Relaxed point defects in InSe (C2/m)

Each is one defect in a periodic cell, named by the atoms that it adds and removes. Nearby atoms may have rearranged, and its site needn't be the most stable one. Unless it was free, the lattice is the bulk crystal's, which may come from another functional.

One interstitial H atom (HIn24Se24, charge +1), loosely relaxed in HSE06:
49
Lattice="-2.4345 6.1596 -8.8811 -2.4345 -6.1596 -8.8811 -11.75 0 -0.2198" pbc="T T T"
In -6.242 0.048 -17.588
Se -13.2 0.011 -16.46
H -14.032 0.933 -15.658
Se -9.999 0.051 -14.925
Se -4.1 -2.008 -14.847
In -11.076 -2.046 -13.649
In -11.118 2.089 -13.597
In -5.182 0.009 -13.451
In -13.85 -2.038 -13.302
In -7.972 -0.045 -13.206
In -13.892 2.124 -13.169
Se -14.933 -4.082 -11.971
Se -9.073 -2.064 -11.871
Se -14.927 0.003 -11.926
Se -9.056 2.091 -11.864
Se -3.208 4.195 -11.703
Se -11.783 4.093 -10.662
Se -11.713 -4.084 -10.639
Se -11.703 -0.014 -10.606
Se -5.818 -2.04 -10.478
Se -5.787 2.048 -10.475
In -9.526 3.599 -9.424
In -12.797 -2.05 -9.259
In -12.792 2.008 -9.228
In -6.888 -4.072 -9.117
In -6.898 0.003 -9.131
In -6.805 4.137 -9.147
In -9.675 -4.027 -8.935
In -9.691 -0.078 -8.852
In -3.822 -2.031 -8.713
In -3.818 2.049 -8.69
Se -10.702 2.066 -7.598
Se -10.79 -2.081 -7.495
Se -4.888 -4.084 -7.359
Se -4.907 0.006 -7.354
Se -4.867 4.142 -7.361
Se -7.579 -2.054 -6.085
Se -7.547 2.082 -6.117
Se -1.673 0.035 -5.978
Se -1.696 -4.076 -5.894
In -8.632 0.033 -4.774
In -2.763 -1.982 -4.594
In -2.749 2.094 -4.633
In -11.415 0.046 -4.451
In -5.551 -1.995 -4.373
In -5.539 2.072 -4.36
Se -6.631 0.03 -3.01
Se -3.382 0.046 -1.59
In -10.362 0.007 -0.475

One interstitial H atom (HIn24Se24, charge -1), relaxed in HSE06:
49
Lattice="-2.4345 6.1596 -8.8811 -2.4345 -6.1596 -8.8811 -11.75 0 -0.2198" pbc="T T T"
In -6.259 -0.066 -17.687
Se -13.226 0.061 -16.455
Se -10.046 0.013 -14.988
Se -4.158 -2.017 -14.829
Se -4.179 2.058 -14.676
In -11.087 -2.063 -13.601
In -11.117 2.052 -13.609
In -5.225 -0.002 -13.391
In -13.878 -2.039 -13.331
In -8.009 0.036 -13.28
In -13.889 2.058 -13.229
Se -14.935 -4.101 -11.977
Se -9.031 -2.016 -11.916
Se -14.93 -0.028 -11.902
Se -9.077 2.059 -11.897
Se -14.935 4.137 -11.895
Se -11.504 -4.101 -10.943
Se -11.774 -0.036 -10.597
Se -11.77 4.147 -10.599
Se -5.886 -2.032 -10.501
Se -5.874 2.05 -10.463
In -12.812 -5.869 -9.31
In -12.815 -2.345 -9.307
In -12.809 2.055 -9.3
In -6.882 -4.107 -9.122
In -6.971 -0.002 -9.118
In -6.97 4.1 -9.123
In -9.675 -4.101 -8.968
In -9.777 -0.008 -8.875
In -9.773 4.124 -8.876
In -3.826 -1.99 -8.796
In -3.851 2.055 -8.71
H -13.224 -4.106 -8.585
Se -10.797 -2.11 -7.573
Se -10.827 2.057 -7.506
Se -4.847 -4.11 -7.432
Se -4.943 0.007 -7.376
Se -4.947 4.1 -7.379
Se -7.614 -2.063 -6.107
Se -7.595 2.054 -6.095
Se -1.722 -0.033 -5.941
In -8.655 0.009 -4.718
In -2.768 2.055 -4.629
In -2.793 -2.05 -4.508
In -5.577 -2.076 -4.4
In -11.446 -0.005 -4.438
In -5.562 2.058 -4.365
Se -6.598 -0.028 -3.033
Se -3.457 -0.02 -1.622
